Relaxed crystal structures

WS2 (P31m), relaxed in r2SCAN+rVV10:
{"group": "P31m", "cell": {"a": 5.713, "c": 5.97}, "sites": [["W", "3c", 0.2807, 0, 0], ["S", "1a", 0, 0, 0.2888], ["S", "2b", "1/3", "2/3", 0.2323], ["S", "3c", 0.6562, 0, 0.7481]]}

WS4 (Pmmm), relaxed in r2SCAN+rVV10:
{"group": "Pmmm", "cell": {"a": 6.304, "b": 6.889, "c": 7.021}, "sites": [["W", "2i", 0.232, 0, 0], ["S", "4u", 0, 0.15, 0.2428], ["S", "4v", 0.5, 0.2356, 0.1467]]}
